Relaxed point defects in BeSnP2 (I-42d)

Each is one defect in a periodic cell, named by the atoms that it adds and removes. Nearby atoms may have rearranged, and its site needn't be the most stable one. Unless it was free, the lattice is the bulk crystal's, which may come from another functional.

Ge in place of one P atom (Be32GeP63Sn32, charge -1), relaxed in r2SCAN:
128
Lattice="10.8164 10.8164 0 -10.8164 10.8164 0 0 10.8164 10.8748" pbc="T T T"
Be 5.396 5.416 0.004
Sn -8.114 8.136 0.014
Sn 2.694 8.103 0.003
Be -5.429 10.824 0.001
Be -0.012 10.825 0
Be 5.402 10.826 -0.001
Sn -8.162 13.49 0.048
Sn -2.721 13.521 0.002
Sn 2.695 13.52 0
Sn 8.116 13.514 0.003
Be -0.012 16.239 -0.001
Sn -2.726 18.915 0.015
P -1.09 9.465 1.349
P 4.321 9.466 1.349
P -6.482 14.874 1.332
P 4.321 14.877 1.35
P -1.092 20.272 1.335
P -1.092 4.073 1.363
P -4.353 6.771 1.369
P 1.071 6.757 1.376
P -6.483 9.469 1.372
Ge -9.919 12.169 1.375
P -4.344 12.172 1.372
P 1.068 12.171 1.371
P 6.482 12.17 1.37
P -1.09 14.878 1.35
P -4.353 17.571 1.372
P 1.071 17.585 1.366
Sn -2.724 5.419 2.706
Be -5.417 8.126 2.716
Be -0.01 8.12 2.72
Be 5.398 8.12 2.722
Sn -8.156 10.846 2.681
Sn -2.719 10.812 2.72
Sn 2.697 10.814 2.721
Be -5.423 13.538 2.721
Be -0.009 13.533 2.719
Be 5.404 13.531 2.718
Sn -8.111 16.2 2.71
Sn -2.718 16.227 2.722
Sn 2.694 16.229 2.718
Be 0.004 18.948 2.724
Sn -2.699 21.634 2.717
Be 10.75 13.59 2.791
P -1.363 7.033 4.08
P -4.067 9.187 4.083
P 1.341 9.191 4.08
P -6.767 12.436 4.077
P -1.362 12.441 4.078
P 4.049 12.445 4.08
P -9.478 14.605 4.093
P -4.063 14.599 4.081
P 1.341 14.601 4.079
P 6.752 14.602 4.077
P -6.775 17.847 4.076
P -1.358 17.856 4.075
P 4.047 17.853 4.081
P -4.062 20.009 4.074
P 1.368 19.996 4.085
P -1.388 23.265 4.114
Be -2.714 8.122 5.436
Be 2.696 8.123 5.437
Sn -0.01 10.816 5.444
Sn 5.404 10.816 5.441
Be -8.115 13.527 5.434
Be -2.714 13.532 5.438
Be 2.693 13.533 5.439
Sn -5.419 16.223 5.438
Sn -0.012 16.227 5.442
Sn 5.395 16.22 5.437
Sn 10.815 16.228 5.443
Be -2.712 18.942 5.437
Be 2.687 18.936 5.444
Sn 0.002 21.622 5.421
Sn 5.386 21.637 5.426
Be 8.086 13.53 5.453
P -1.637 9.461 6.807
P -3.801 12.169 6.776
P 1.615 12.176 6.79
P -7.044 14.877 6.812
P -1.633 14.872 6.81
P 3.775 14.873 6.811
P -9.196 17.581 6.789
P -3.792 17.583 6.788
P 1.621 17.578 6.788
P 7.023 17.579 6.787
P -7.045 20.286 6.807
P -1.631 20.288 6.805
P 3.773 20.281 6.809
P -3.794 22.993 6.792
P 1.618 22.985 6.785
P -1.636 25.695 6.809
Be -2.733 10.829 8.134
Be 2.702 10.835 8.163
Sn 0.001 13.528 8.174
Be -8.118 16.24 8.158
Be -2.711 16.235 8.156
Be 2.688 16.235 8.152
Be 8.104 16.234 8.158
Sn -5.419 18.931 8.161
Sn -0.011 18.923 8.153
Sn 5.396 18.924 8.16
Be -2.711 21.645 8.154
Be 2.695 21.641 8.155
Sn -5.427 24.322 8.17
Sn -0.009 24.333 8.151
Sn 5.403 24.337 8.156
Sn 0 29.739 8.156
P -1.394 11.885 9.476
P -4.061 15.146 9.522
P 1.366 15.156 9.511
P -6.777 17.311 9.521
P -1.361 17.3 9.521
P 4.045 17.298 9.515
P 6.752 20.55 9.515
P -9.478 20.553 9.506
P -4.064 20.561 9.515
P 1.342 20.551 9.517
P -6.773 22.723 9.524
P -1.362 22.713 9.518
P 4.048 22.71 9.516
P -4.069 25.964 9.513
P 1.341 25.964 9.515
P -1.366 28.12 9.515
Be 10.745 21.593 10.802
Be -5.422 16.24 10.872
Be 0 16.229 10.869
Sn -2.721 18.926 10.873

Ge in place of one P atom (Be32GeP63Sn32, atomic moments summing to 0.6 μB), loosely relaxed in r2SCAN:
128
Lattice="10.8164 10.8164 0 -10.8164 10.8164 0 0 10.8164 10.8748" pbc="T T T"
Sn 8.096 8.106 0.009
Be 5.393 10.828 -0.001
Sn -2.71 13.516 0.001
Sn 2.693 13.52 0.004
Sn 8.085 13.533 0.014
Be -0.004 16.235 0.003
Sn 2.707 18.931 0.017
P -1.082 9.464 1.347
P 4.32 9.468 1.348
P -6.475 14.875 1.329
P -1.082 14.876 1.349
P 4.322 14.88 1.35
P -1.111 4.091 1.357
P -4.349 6.769 1.363
P 1.072 6.76 1.366
P -6.463 9.453 1.358
Ge -9.857 12.196 1.418
P -4.333 12.165 1.367
P 1.069 12.169 1.37
P 6.467 12.173 1.372
P -4.342 17.576 1.377
P 1.075 17.578 1.373
P -1.085 20.29 1.365
Sn 2.702 5.386 2.696
Be -5.404 8.12 2.718
Be -0.002 8.121 2.716
Be 5.393 8.121 2.719
Sn -2.707 10.811 2.717
Sn 2.697 10.814 2.721
Sn 8.09 10.822 2.726
Be -5.414 13.528 2.71
Be -0.002 13.533 2.72
Be 5.399 13.538 2.724
Sn -2.709 16.219 2.72
Sn 2.703 16.224 2.726
Sn 8.081 16.245 2.719
Be 0.014 18.938 2.732
Sn 2.701 21.608 2.699
Be 10.652 13.612 2.804
P -1.355 7.034 4.078
P -4.054 9.185 4.083
P 1.342 9.189 4.079
P -6.756 12.427 4.072
P -1.358 12.443 4.077
P 4.048 12.446 4.079
P -9.479 14.579 4.06
P -4.066 14.594 4.076
P 1.343 14.601 4.081
P 6.748 14.605 4.084
P -6.779 17.84 4.071
P -1.358 17.853 4.075
P 4.057 17.854 4.081
P -4.073 20.003 4.08
P 1.371 19.982 4.096
P -1.403 23.255 4.125
Be -2.705 8.123 5.442
Be 2.693 8.12 5.433
Sn -0.003 10.821 5.438
Sn 5.397 10.818 5.441
Be -2.714 13.531 5.435
Be 2.697 13.536 5.439
Sn -5.421 16.219 5.433
Sn -0.006 16.228 5.441
Sn 5.399 16.226 5.444
Sn 10.809 16.216 5.432
Be -2.714 18.94 5.435
Sn 0.004 21.617 5.427
Sn 5.402 21.626 5.433
Be 2.695 24.325 5.42
Be 8.072 13.532 5.463
Be 2.696 18.929 5.45
P -1.626 9.474 6.813
P -3.792 12.176 6.785
P 1.622 12.177 6.788
P -7.052 14.868 6.795
P -1.635 14.875 6.805
P 3.78 14.875 6.81
P -9.194 17.576 6.78
P -3.794 17.581 6.781
P 1.627 17.577 6.788
P 7.035 17.583 6.789
P -7.045 20.28 6.805
P -1.63 20.282 6.801
P 3.783 20.28 6.812
P -3.792 22.986 6.793
P 1.621 22.981 6.782
P -1.633 25.69 6.81
Be -2.727 10.83 8.142
Be -8.119 16.233 8.15
Be 2.698 16.241 8.149
Sn -0.005 18.922 8.149
Be 2.711 10.841 8.154
Sn 0.013 13.542 8.155
Be -2.711 16.238 8.151
Be 8.111 16.24 8.157
Sn -5.415 18.927 8.157
Sn 5.407 18.923 8.161
Be -2.703 21.641 8.152
Be 2.7 21.64 8.154
Sn -5.409 24.332 8.158
Sn -0.002 24.329 8.153
Sn 5.394 24.334 8.152
Sn 0.002 29.738 8.153
P -1.384 11.926 9.495
P -4.071 15.152 9.509
P 1.371 15.163 9.506
P -6.778 17.305 9.512
P -1.36 17.299 9.512
P 4.054 17.3 9.515
P -9.459 20.562 9.518
P -4.055 20.553 9.51
P 1.345 20.552 9.512
P 6.757 20.559 9.521
P -6.751 22.715 9.508
P -1.358 22.708 9.515
P 4.043 22.71 9.516
P -4.053 25.964 9.514
P 1.346 25.962 9.513
P -1.355 28.127 9.524
Be 10.68 21.539 10.762
Be -5.427 16.24 10.87
Be 0.002 16.236 10.863
Be 5.407 16.236 10.872
Sn -2.712 18.922 10.873
Sn 2.697 18.923 10.871
Be -5.413 21.636 10.871
Be -0.008 21.641 10.873
Sn -8.126 24.315 10.873

Cu in place of one Be atom (Be31CuP64Sn32, charge -1), relaxed in r2SCAN:
128
Lattice="10.8164 10.8164 0 -10.8164 10.8164 0 0 10.8164 10.8748" pbc="T T T"
Be 5.405 5.412 0.001
Sn -2.709 8.103 0.001
Be -5.419 10.821 0
Sn -8.121 13.509 0.032
Sn -2.709 13.517 0
Sn 2.705 13.519 0.002
Sn -2.698 18.93 0.027
P -1.079 4.047 1.346
P -1.082 14.879 1.348
P -4.335 6.755 1.37
P 1.079 6.752 1.365
P -6.499 9.467 1.352
P -1.08 9.463 1.352
P 4.332 9.464 1.35
P -9.732 12.205 1.411
P -4.335 12.167 1.368
P 1.077 12.167 1.369
P 6.497 12.164 1.365
P -6.479 14.882 1.35
P 4.333 14.874 1.353
P -4.341 17.567 1.363
P 1.079 17.583 1.361
P -1.088 20.237 1.395
Be -5.415 8.121 2.712
Be 0.001 8.112 2.716
Be 5.411 8.114 2.718
Sn -8.118 10.839 2.717
Sn -2.708 10.812 2.721
Sn 2.708 10.812 2.723
Be -10.804 13.537 2.732
Be -5.408 13.533 2.718
Be 0 13.532 2.715
Be 5.416 13.52 2.712
Sn -8.111 16.216 2.725
Sn -2.706 16.226 2.722
Sn 2.7 16.225 2.71
Sn 8.115 16.212 2.711
Be -0.01 18.918 2.734
Sn -2.694 21.606 2.712
P -1.355 7.029 4.077
P -4.064 9.184 4.077
P 1.345 9.187 4.077
P -6.751 12.441 4.085
P -1.348 12.439 4.076
P 4.063 12.44 4.079
P -9.464 14.595 4.088
P -4.057 14.596 4.076
P 1.352 14.596 4.077
P 6.758 14.594 4.078
P -1.354 17.844 4.087
P 4.055 17.844 4.077
P -6.761 17.851 4.077
P -4.064 20.004 4.082
P 1.357 20.004 4.075
P -1.356 23.253 4.076
Be -2.707 8.119 5.435
Be 2.698 8.114 5.434
Sn -0.003 10.812 5.448
Be -8.11 13.524 5.438
Be -2.704 13.532 5.43
Be 2.7 13.522 5.435
Be 8.112 13.524 5.435
Sn -10.814 16.219 5.435
Sn -5.41 16.222 5.437
Sn -0.005 16.219 5.438
Sn 5.406 16.218 5.438
Be -2.711 18.937 5.437
Be 2.7 18.932 5.435
Sn -5.41 21.622 5.44
Sn 0.001 21.627 5.427
Sn 5.405 21.629 5.439
P -1.626 9.455 6.808
P -3.79 12.176 6.775
P 1.619 12.177 6.793
P -7.036 14.87 6.805
P -1.63 14.877 6.798
P 3.783 14.866 6.806
P -9.193 17.572 6.784
P -3.784 17.582 6.789
P 1.626 17.572 6.789
P 7.031 17.578 6.789
P -7.035 20.275 6.799
P -1.625 20.282 6.805
P 3.783 20.273 6.806
P -3.787 22.989 6.79
P 1.623 22.983 6.79
P -1.628 25.69 6.804
Be -2.722 10.835 8.132
Be 2.715 10.813 8.139
Sn -5.406 13.52 8.155
Sn -0.029 13.51 8.166
Be -8.106 16.233 8.152
Be -2.711 16.23 8.151
Be 2.7 16.221 8.157
Be 8.117 16.235 8.157
Sn -10.792 18.934 8.165
Sn -5.414 18.923 8.157
Sn -0.001 18.92 8.155
Sn 5.412 18.926 8.166
Be -2.709 21.638 8.154
Be 2.709 21.638 8.154
Sn -5.417 24.326 8.168
Sn -0.001 24.335 8.156
P -1.398 11.896 9.469
P 1.352 15.131 9.517
P -4.061 15.151 9.518
P -6.757 17.289 9.52
P -1.356 17.295 9.515
P 4.053 17.292 9.514
P -9.422 20.546 9.472
P 6.769 20.55 9.519
P -4.06 20.551 9.518
P 1.353 20.551 9.514
P -6.775 22.706 9.523
P -1.356 22.706 9.515
P 4.057 22.708 9.517
P -4.056 25.962 9.514
P 1.354 25.963 9.514
P -1.354 28.126 9.515
Sn -2.696 13.505 10.847
Sn -8.121 18.935 10.848
Be -5.41 16.229 10.868
Be -0.002 16.221 10.871
Sn 2.706 18.921 10.873
Be -0.002 21.638 10.873
Be 5.414 21.638 10.873
Cu 10.813 21.628 10.874
Be -0.003 27.055 10.87

Cu in place of one Be atom (Be31CuP64Sn32, charge +1), relaxed in r2SCAN:
128
Lattice="10.8164 10.8164 0 -10.8164 10.8164 0 0 10.8164 10.8748" pbc="T T T"
Sn -2.701 2.711 0.003
Sn 2.695 2.712 0.008
Be 0.001 5.417 0.001
Sn 2.705 8.108 0.003
Be 0 10.819 0.002
Be 5.418 10.82 0.008
Sn -2.707 13.513 0
Sn 2.704 13.512 0.004
Be -5.408 16.222 0.002
Be 0 16.218 0.003
Be 5.414 16.225 0.01
Sn -2.701 18.904 0.025
Cu 0.026 21.604 0.022
P -6.51 9.471 1.337
P -1.078 9.464 1.348
P 4.336 14.871 1.348
P -1.082 4.077 1.355
P -4.34 6.771 1.371
P 1.081 6.762 1.373
P 4.335 9.464 1.352
P -4.331 12.163 1.369
P 1.081 12.164 1.373
P 6.502 12.165 1.373
P -9.753 12.255 1.418
P -6.474 14.881 1.355
P -1.078 14.867 1.351
P -4.338 17.563 1.38
P 1.072 17.577 1.369
P -1.094 20.237 1.407
Be 0 8.115 2.718
Sn -2.699 10.812 2.718
Sn 2.71 10.808 2.722
Be -5.411 13.513 2.715
Be 0.005 13.521 2.718
Be 5.418 13.518 2.717
Be 10.8 13.552 2.748
Sn -8.108 16.218 2.721
Sn -2.703 16.208 2.722
Sn 2.708 16.218 2.711
Sn 8.106 16.23 2.722
Be -5.411 18.926 2.722
Be -0.014 18.887 2.747
Be 5.395 18.936 2.716
Sn -2.699 21.606 2.734
Sn 2.684 21.626 2.711
P -1.349 7.036 4.081
P -4.057 9.192 4.078
P 1.356 9.183 4.079
P -6.761 12.442 4.078
P -1.347 12.439 4.078
P 4.065 12.441 4.075
P -9.462 14.602 4.09
P -4.06 14.586 4.085
P 1.356 14.599 4.075
P 6.757 14.605 4.081
P -6.757 17.845 4.082
P -1.361 17.834 4.096
P 4.053 17.853 4.076
P -4.065 19.998 4.09
P 1.339 20.007 4.078
P -1.364 23.263 4.087
Be -2.699 8.113 5.439
Sn 0.006 10.809 5.436
Be -2.694 13.515 5.441
Be 2.713 13.524 5.43
Be 8.104 13.524 5.446
Sn -5.409 16.214 5.445
Sn 0.003 16.219 5.438
Sn 5.403 16.223 5.442
Be -8.109 18.923 5.437
Be -2.707 18.929 5.446
Be 2.708 18.933 5.439
Sn -5.41 21.62 5.438
Sn -0.01 21.632 5.44
Sn 5.409 21.623 5.441
Be 2.704 24.326 5.441
Sn -0.006 27.03 5.442
P -1.609 9.457 6.813
P -3.768 12.171 6.801
P 1.632 12.177 6.776
P -7.03 14.857 6.807
P -1.63 14.885 6.796
P 3.779 14.877 6.808
P -9.179 17.555 6.773
P -3.786 17.579 6.792
P 1.629 17.585 6.785
P 7.039 17.582 6.787
P -7.03 20.278 6.8
P -1.63 20.282 6.811
P 3.788 20.282 6.814
P -3.79 22.988 6.79
P 1.623 22.983 6.792
P -1.63 25.688 6.813
Be 2.715 10.812 8.128
Sn 0.016 13.544 8.135
Sn -10.792 18.893 8.147
Be -2.705 16.226 8.156
Be 2.709 16.236 8.153
Be 8.108 16.224 8.156
Sn -5.413 18.923 8.16
Sn 0.002 18.926 8.156
Sn 5.422 18.924 8.166
Be -2.71 21.638 8.157
Be 2.705 21.636 8.16
Be 8.127 21.601 8.164
Sn -5.416 24.33 8.163
Sn 0 24.332 8.16
Sn 5.416 24.327 8.17
Be 2.709 27.026 8.152
P -9.431 20.538 9.45
P -1.341 11.951 9.483
P -4.061 15.158 9.516
P 1.358 15.165 9.515
P -6.756 17.285 9.511
P -1.355 17.304 9.515
P 4.062 17.305 9.519
P -4.062 20.556 9.516
P 1.353 20.554 9.517
P 6.778 20.55 9.536
P -6.777 22.712 9.523
P -1.354 22.706 9.517
P 4.058 22.703 9.521
P -4.057 25.961 9.518
P 1.355 25.958 9.518
P -1.35 28.117 9.52
Sn -2.71 18.927 10.874
Be -5.417 21.637 10.873
Sn 2.69 29.725 10.852

Cu in place of one Be atom (Be31CuP64Sn32, atomic moments summing to 0.6 μB), relaxed in r2SCAN:
128
Lattice="10.8164 10.8164 0 -10.8164 10.8164 0 0 10.8164 10.8748" pbc="T T T"
Be -5.409 5.412 0.005
Be -0.001 5.415 0
Be 5.406 5.41 0.002
Sn -2.711 8.107 -0.001
Sn 2.705 8.105 0.005
Be -0.003 10.821 0.001
Be 5.414 10.822 0.004
Sn -8.12 13.523 0.015
Sn -2.708 13.514 0.002
Sn 2.704 13.512 0.002
Be -0.004 16.226 0
Sn -2.703 18.908 0.026
Cu 0.02 21.607 0.018
P -6.509 9.467 1.342
P -1.081 9.462 1.349
P 4.332 14.869 1.349
P -1.081 4.065 1.353
P -4.34 6.765 1.371
P 1.078 6.758 1.373
P 4.334 9.462 1.351
P -9.747 12.242 1.416
P -4.335 12.164 1.37
P 1.078 12.164 1.372
P 6.499 12.163 1.372
P -6.475 14.878 1.352
P -1.08 14.869 1.351
P -4.343 17.562 1.376
P 1.071 17.578 1.367
P -1.1 20.229 1.406
Be -5.422 8.122 2.715
Be -0.001 8.117 2.719
Sn -2.705 10.811 2.719
Sn 2.707 10.808 2.721
Be -5.41 13.522 2.719
Be 0.001 13.525 2.718
Be 5.415 13.52 2.716
Be 10.81 13.553 2.748
Sn -8.109 16.215 2.72
Sn -2.708 16.214 2.721
Sn 2.702 16.22 2.71
Sn 8.106 16.222 2.718
Be -5.41 18.928 2.723
Be -0.015 18.899 2.746
Sn -2.702 21.605 2.729
Sn 2.685 21.634 2.715
P -1.353 7.03 4.078
P -4.06 9.186 4.077
P 1.351 9.183 4.079
P -6.76 12.44 4.081
P -1.352 12.437 4.078
P 4.061 12.438 4.076
P -9.463 14.601 4.091
P -4.06 14.589 4.083
P 1.353 14.597 4.075
P 6.757 14.597 4.079
P -6.761 17.843 4.081
P -1.361 17.833 4.094
P 4.05 17.849 4.077
P -4.066 19.997 4.089
P 1.344 20.004 4.08
P -1.362 23.257 4.084
Be -2.704 8.115 5.435
Be 2.703 8.112 5.436
Sn 0.001 10.809 5.439
Be -2.701 13.523 5.439
Be 2.706 13.527 5.43
Be 8.105 13.525 5.442
Sn -5.41 16.216 5.444
Sn -0.001 16.216 5.44
Sn 5.403 16.22 5.438
Be -2.711 18.932 5.444
Be 2.703 18.936 5.439
Sn -5.411 21.619 5.437
Sn -0.007 21.629 5.439
Sn 5.407 21.623 5.44
Be 2.703 24.335 5.442
Sn -0.004 27.032 5.443
P -1.618 9.454 6.809
P -3.776 12.168 6.793
P 1.628 12.174 6.779
P -7.032 14.861 6.81
P -1.631 14.881 6.799
P 3.778 14.872 6.807
P -9.184 17.558 6.775
P -3.787 17.577 6.792
P 1.627 17.578 6.787
P 7.034 17.577 6.786
P -7.033 20.276 6.8
P -1.631 20.28 6.811
P 3.785 20.278 6.814
P -3.791 22.985 6.789
P 1.623 22.981 6.791
P -1.632 25.687 6.811
Be 2.715 10.816 8.132
Sn 0.003 13.533 8.142
Sn -10.797 18.902 8.148
Be -8.109 16.219 8.154
Be -2.707 16.23 8.157
Be 2.705 16.233 8.156
Be 8.111 16.23 8.158
Sn -5.417 18.92 8.159
Sn -0.002 18.922 8.157
Sn 5.417 18.922 8.166
Be -2.709 21.639 8.157
Be 2.704 21.638 8.159
Be 8.117 21.615 8.154
Sn -5.417 24.328 8.163
Sn -0.002 24.331 8.159
Sn 5.413 24.33 8.167
P -9.43 20.533 9.45
P -1.358 11.933 9.48
P -4.062 15.154 9.518
P 1.354 15.151 9.516
P -6.758 17.284 9.515
P -1.355 17.299 9.517
P 4.057 17.299 9.518
P 1.351 20.549 9.518
P 6.774 20.548 9.53
P -4.064 20.553 9.516
P -6.776 22.708 9.521
P -1.356 22.705 9.517
P 4.057 22.702 9.52
P -4.059 25.959 9.516
P 1.352 25.957 9.517
P -1.353 28.117 9.518
Sn -2.701 13.52 10.87
Sn -8.125 18.917 10.851
Be -5.42 21.639 10.874

Si in place of one P atom (Be12P23SiSn12, charge +1), loosely relaxed in r2SCAN:
48
Lattice="2.7041 -8.1123 -5.4374 2.7041 8.1123 -5.4374 8.1123 -2.7041 5.4374" pbc="T T T"
Be 5.425 -2.751 -8.135
Sn 8.152 -0.061 -8.075
P 4.706 1.373 -7.491
P 4.049 -3.765 -6.765
P 6.838 -1.76 -6.757
Sn 5.557 -0.035 -5.499
Be 8.142 -2.813 -5.418
Sn 5.217 -5.39 -5.226
P 12.415 -4.226 -4.153
P 9.187 -1.373 -4.102
P 3.804 -1.237 -4.125
P 7.036 1.388 -4.069
P 3.822 4.05 -4.067
P 7.004 -4.054 -4.024
Si 3.531 -7.059 -3.881
Sn 10.852 -2.76 -2.883
Be 8.122 -0.014 -2.755
Be 8.111 -5.381 -2.698
Be 2.72 -4.9 -2.675
Sn 5.449 -2.574 -2.735
Be 2.711 0.052 -2.7
Sn 5.356 2.654 -2.657
Be 8.096 5.38 -2.728
P 9.483 -4.229 -1.375
P 1.352 -1.058 -1.368
P 9.503 1.034 -1.427
P 6.774 4.266 -1.361
P 9.408 -9.77 -1.348
P 6.784 -6.469 -1.328
P 4.129 -4.169 -1.318
P 6.762 -0.976 -1.343
P 3.938 1.115 -1.233
Be 10.837 -5.292 -0.063
Be 10.692 5.266 -0.066
Sn 8.114 -8.105 0.006
Be 5.434 -5.38 0.002
Sn 2.696 -2.632 0.043
Sn 8.095 -2.639 -0.009
Be 5.36 0.019 0.03
Sn 8.069 2.588 -0.032
Be 10.553 0.236 0.234
P 9.732 -6.622 1.27
P 6.494 -4.025 1.348
P 4.347 -1.356 1.396
P 9.701 -1.315 1.404
P 6.444 1.334 1.398
Sn 8.112 -5.359 2.709
Sn 8.059 0.015 2.792

Si in place of one P atom (Be32P63SiSn32, charge -1), relaxed in r2SCAN:
128
Lattice="10.8164 10.8164 0 -10.8164 10.8164 0 0 10.8164 10.8748" pbc="T T T"
Be 5.399 5.414 0.006
Sn -8.111 8.134 0.014
Sn 2.696 8.101 0.004
Be -5.426 10.823 0.002
Be -0.008 10.823 0.001
Be 5.405 10.825 0
Sn -2.716 13.518 0.004
Sn 2.699 13.518 0.002
Sn 8.119 13.513 0.003
Be -0.008 16.238 0.001
Sn -2.717 18.918 0.017
Sn -8.165 13.481 0.056
P 4.325 9.464 1.349
P -6.482 14.871 1.332
P -1.085 20.278 1.339
P -1.085 4.064 1.361
P -4.348 6.768 1.371
P 1.073 6.754 1.377
P -6.483 9.469 1.373
P -1.087 9.463 1.35
Si -9.875 12.166 1.376
P -4.34 12.17 1.374
P 1.072 12.169 1.372
P 6.485 12.169 1.371
P -1.086 14.876 1.352
P 4.325 14.875 1.351
P -4.346 17.571 1.373
P 1.074 17.585 1.368
Sn -2.716 5.412 2.705
Be -5.414 8.124 2.717
Be -0.006 8.118 2.721
Be 5.402 8.118 2.723
Sn -2.715 10.811 2.721
Sn 2.701 10.812 2.722
Sn -8.158 10.85 2.677
Be -5.42 13.536 2.722
Be -0.005 13.532 2.721
Be 5.407 13.529 2.72
Sn -8.109 16.198 2.712
Sn -2.713 16.226 2.723
Sn 2.697 16.227 2.719
Be 0.007 18.949 2.725
Sn -2.696 21.633 2.72
Be 10.77 13.565 2.772
P -1.36 7.03 4.081
P -4.063 9.185 4.083
P 1.345 9.189 4.081
P -6.765 12.434 4.077
P -1.358 12.439 4.079
P 4.052 12.442 4.081
P -9.475 14.598 4.089
P -4.06 14.597 4.082
P 1.345 14.6 4.08
P 6.757 14.6 4.078
P -6.772 17.845 4.077
P -1.355 17.855 4.077
P 4.051 17.85 4.083
P -4.06 20.007 4.076
P 1.372 19.998 4.084
P -1.38 23.263 4.11
Be -2.71 8.12 5.437
Be 2.7 8.12 5.439
Sn -0.007 10.814 5.445
Be -8.112 13.526 5.435
Be -2.71 13.531 5.439
Be 2.696 13.531 5.441
Sn -10.813 16.223 5.441
Sn -5.415 16.222 5.439
Sn -0.009 16.225 5.443
Sn 5.4 16.218 5.439
Be -2.709 18.941 5.439
Be 2.691 18.935 5.444
Sn -5.41 21.63 5.443
Sn 0.004 21.621 5.422
Sn 5.39 21.635 5.426
Be 8.093 13.527 5.452
P -1.632 9.46 6.809
P -3.796 12.167 6.777
P 1.619 12.173 6.792
P -7.04 14.875 6.813
P -1.63 14.871 6.811
P 3.777 14.871 6.812
P -9.193 17.579 6.79
P -3.789 17.581 6.789
P 1.624 17.576 6.789
P 7.028 17.577 6.788
P -7.042 20.284 6.809
P -1.627 20.286 6.807
P 3.777 20.28 6.81
P -3.79 22.99 6.794
P 1.621 22.984 6.786
P -1.633 25.693 6.81
Be -2.726 10.828 8.139
Be 2.705 10.833 8.165
Sn 0.003 13.526 8.175
Be -8.115 16.238 8.159
Be -2.709 16.233 8.157
Be 2.692 16.232 8.155
Be 8.108 16.232 8.16
Sn -5.415 18.929 8.161
Sn -0.007 18.921 8.155
Sn 5.401 18.923 8.161
Be -2.707 21.642 8.156
Be 2.699 21.64 8.156
Sn -5.423 24.322 8.171
Sn -0.005 24.332 8.153
Sn 5.407 24.335 8.157
Sn 0.004 29.739 8.16
P -1.385 11.884 9.483
P -4.06 15.145 9.522
P 1.368 15.15 9.516
P -6.773 17.31 9.522
P -1.358 17.298 9.521
P 4.049 17.297 9.516
P 1.346 20.55 9.518
P 6.756 20.549 9.518
P -9.476 20.556 9.512
P -4.061 20.559 9.517
P -6.771 22.723 9.527
P -1.358 22.711 9.519
P 4.051 22.709 9.517
P -4.065 25.962 9.515
P 1.345 25.962 9.517
P -1.361 28.119 9.517
Be 10.765 21.614 10.824
Be -5.418 16.239 10.873
Be 0.002 16.226 10.87
Sn -2.717 18.923 10.874

Si in place of one P atom (Be32P63SiSn32, atomic moments summing to 0.5 μB), relaxed in r2SCAN:
128
Lattice="10.8164 10.8164 0 -10.8164 10.8164 0 0 10.8164 10.8748" pbc="T T T"
Sn 8.1 8.11 0.01
Be 5.394 10.829 -0.001
Sn -8.138 13.491 0.007
Sn -2.709 13.516 0.001
Sn 2.694 13.52 0.003
Sn 8.086 13.535 0.013
Be -0.004 16.236 0.002
Sn 2.707 18.932 0.014
P -1.082 9.464 1.345
P 4.32 9.468 1.347
P -6.479 14.872 1.327
P -1.081 14.877 1.348
P 4.322 14.88 1.349
P -1.105 4.083 1.355
P -4.347 6.767 1.364
P 1.072 6.759 1.366
P -6.467 9.456 1.359
Si -9.824 12.193 1.409
P -4.333 12.165 1.366
P 1.07 12.169 1.37
P 6.468 12.174 1.372
P -4.341 17.577 1.376
P 1.076 17.58 1.372
P -1.081 20.295 1.367
Sn 2.702 5.385 2.697
Be -5.405 8.121 2.717
Be -0.002 8.121 2.715
Be 5.394 8.121 2.717
Sn -8.127 10.802 2.687
Sn -2.706 10.811 2.716
Sn 2.698 10.814 2.72
Sn 8.092 10.823 2.728
Be -5.416 13.527 2.708
Be -0.002 13.533 2.719
Be 5.4 13.538 2.723
Sn -2.709 16.219 2.719
Sn 2.702 16.225 2.724
Sn 8.088 16.24 2.716
Be 0.012 18.94 2.731
Be 10.681 13.578 2.772
P -1.354 7.034 4.078
P -4.054 9.186 4.082
P 1.343 9.189 4.078
P -6.759 12.427 4.068
P -1.357 12.443 4.076
P 4.048 12.446 4.079
P -9.478 14.576 4.055
P -4.067 14.594 4.074
P 1.345 14.601 4.08
P 6.75 14.605 4.083
P -6.778 17.841 4.07
P -1.358 17.854 4.075
P 4.058 17.854 4.081
P -4.073 20.004 4.079
P 1.371 19.987 4.091
P -1.395 23.258 4.117
Be -2.705 8.123 5.441
Be 2.693 8.12 5.433
Sn -0.002 10.821 5.437
Sn 5.397 10.818 5.441
Be -8.122 13.509 5.417
Be -2.713 13.531 5.434
Be 2.697 13.537 5.438
Sn -5.421 16.219 5.433
Sn -0.006 16.228 5.439
Sn 5.4 16.226 5.444
Sn 10.812 16.212 5.428
Be -2.714 18.94 5.435
Be 2.698 18.931 5.447
Sn 0.003 21.619 5.425
Sn 5.4 21.627 5.431
Be 8.077 13.531 5.458
P -1.624 9.474 6.814
P -3.791 12.176 6.784
P 1.622 12.178 6.788
P -7.052 14.868 6.794
P -1.635 14.876 6.803
P 3.78 14.875 6.81
P -9.195 17.576 6.78
P -3.794 17.58 6.781
P 1.627 17.578 6.787
P 7.036 17.584 6.788
P -7.045 20.281 6.805
P -1.63 20.282 6.801
P 3.784 20.281 6.811
P -3.791 22.987 6.791
P 1.621 22.982 6.78
P -1.632 25.691 6.809
Be -2.723 10.829 8.144
Be -8.119 16.233 8.149
Be 2.699 16.24 8.15
Sn -0.005 18.922 8.149
Be 2.71 10.84 8.155
Sn 0.012 13.542 8.155
Be -2.711 16.237 8.15
Be 8.111 16.24 8.156
Sn -10.813 18.924 8.156
Sn -5.415 18.926 8.156
Sn 5.408 18.924 8.161
Be -2.704 21.641 8.152
Be 2.7 21.641 8.154
Sn -5.41 24.332 8.158
Sn -0.002 24.33 8.152
Sn 5.394 24.335 8.151
P -1.378 11.927 9.502
P -4.071 15.152 9.508
P 1.371 15.16 9.508
P -6.777 17.305 9.511
P -1.359 17.299 9.511
P 4.054 17.301 9.515
P -9.459 20.566 9.521
P -4.056 20.552 9.51
P 1.345 20.552 9.511
P 6.758 20.561 9.521
P -6.753 22.716 9.51
P -1.357 22.708 9.514
P 4.044 22.711 9.515
P -4.053 25.964 9.513
P 1.346 25.963 9.512
P -1.355 28.128 9.524
Be 10.702 21.564 10.786
Be -5.426 16.24 10.87
Be 0 16.234 10.864
Be 5.406 16.234 10.87
Sn -2.712 18.921 10.872
Sn 2.697 18.923 10.871
Be -5.414 21.636 10.87
Be -0.007 21.641 10.873
